Relaxed surfaces of CuPb2BS4 (I-4)

Miller indices refer to the conventional cell with roughly a = 6.6 Å, c = 7.5 Å. A slab's termination, or an adsorbate's site, needn't be the most stable one. Unless it was free, the lattice is the bulk crystal's, which may come from another functional.

A (101) slab (6 B, 6 Cu, 12 Pb and 24 S atoms), relaxed in r2SCAN with the first 18 atoms held:
48
Lattice="6.692 0 0 0 9.8548 0 0 0 29.1575" pbc="T T F"
Pb 0 1.711 12.122
Pb 3.346 6.638 12.122
S 0.918 4.529 12.872
S 4.264 9.456 12.872
Pb 3.346 3.038 13.351
Pb 0 7.966 13.351
S 1.983 0.825 14.611
B 0 4.366 14.579
S 5.329 5.752 14.611
B 3.346 9.293 14.579
S 5.774 2.677 14.873
S 2.428 7.605 14.873
Cu 0 0.766 15.807
Cu 3.346 5.694 15.807
S 1.363 4.506 15.958
S 4.709 9.433 15.958
Pb 3.346 2.094 17.035
Pb 0 7.021 17.035
S 3.831 3.58 7.699
S 0.925 8.44 7.849
Pb 2.956 0.346 7.988
Pb 3.692 6.431 8.036
Pb 6.351 2.657 8.525
B 3.31 3.582 9.543
B 0.106 8.505 9.549
S 5.549 0.219 9.68
S 2.211 5.14 9.819
S 5.652 6.99 9.99
S 2.3 2.023 10.082
S 4.971 3.609 10.682
Cu 3.46 9.821 10.723
Cu 0.012 5.224 10.885
S 1.486 8.658 10.944
S 1.173 0.456 17.795
S 4.391 5.509 17.87
Pb 6.489 3.376 18.234
Pb 3.62 8.325 19.011
B 0.552 0.044 19.6
S 2.855 3.391 19.652
B 3.935 5.04 19.737
S 6.375 8.184 19.655
Cu 3.739 1.346 20.179
S 5.931 1.333 20.2
Cu 0.706 6.268 20.252
S 5.74 4.773 20.594
S 2.903 6.314 20.686
S 1.999 0.13 20.897
Pb 0.976 2.784 21.664

A (111) slab (6 B, 6 Cu, 12 Pb and 24 S atoms), relaxed in r2SCAN with the first 19 atoms held:
48
Lattice="9.4639 0 0 4.732 8.6444 0 0 0 26.3616" pbc="T T F"
S 7.413 0.642 11.17
B 2.366 3.682 11.232
Pb 7.098 3.682 11.232
Pb 4.732 0.874 12.222
Cu 9.464 0.874 12.222
S 8.711 6.012 12.379
S 6.783 8.462 12.431
S 5.485 5.667 12.906
S 2.681 3.669 13.15
B 7.098 6.709 13.212
Pb 11.83 6.709 13.212
Cu 4.732 3.901 14.202
Pb 9.464 3.901 14.202
S 8.711 0.395 14.359
S 6.783 2.845 14.411
S 5.485 0.05 14.886
S 7.413 6.697 15.13
Pb 2.366 1.092 15.192
B 7.098 1.092 15.192
S 3.376 3.783 6.865
Pb 11.495 6.067 7.743
Cu 5.211 3.267 7.775
S 13.012 8.198 8.232
Pb 9.198 3.632 8.334
Pb 2.977 1.551 8.444
S 6.924 2.31 8.623
S 7.585 5.596 9.124
S 9.888 8.448 9.176
B 6.953 0.488 9.285
Cu 9.48 6.426 10.184
Pb 5.062 6.934 10.312
S 3.972 2.981 10.468
S 11.669 5.53 10.543
S 10.194 2.706 10.857
S 11.432 5.809 16.062
Pb 4.693 6.902 16.306
Cu 9.471 7.088 16.299
S 3.925 3.364 16.43
B 2.269 4.098 16.598
Pb 7.374 4.168 17.003
S 7.429 1.185 17.112
S 10.248 3.159 17.068
Cu 9.574 0.91 17.482
Pb 4.792 0.662 18.091
S 1.972 0.156 18.252
S 8.866 6.559 18.452
B 7.085 7.024 18.522
S 5.804 5.815 18.801
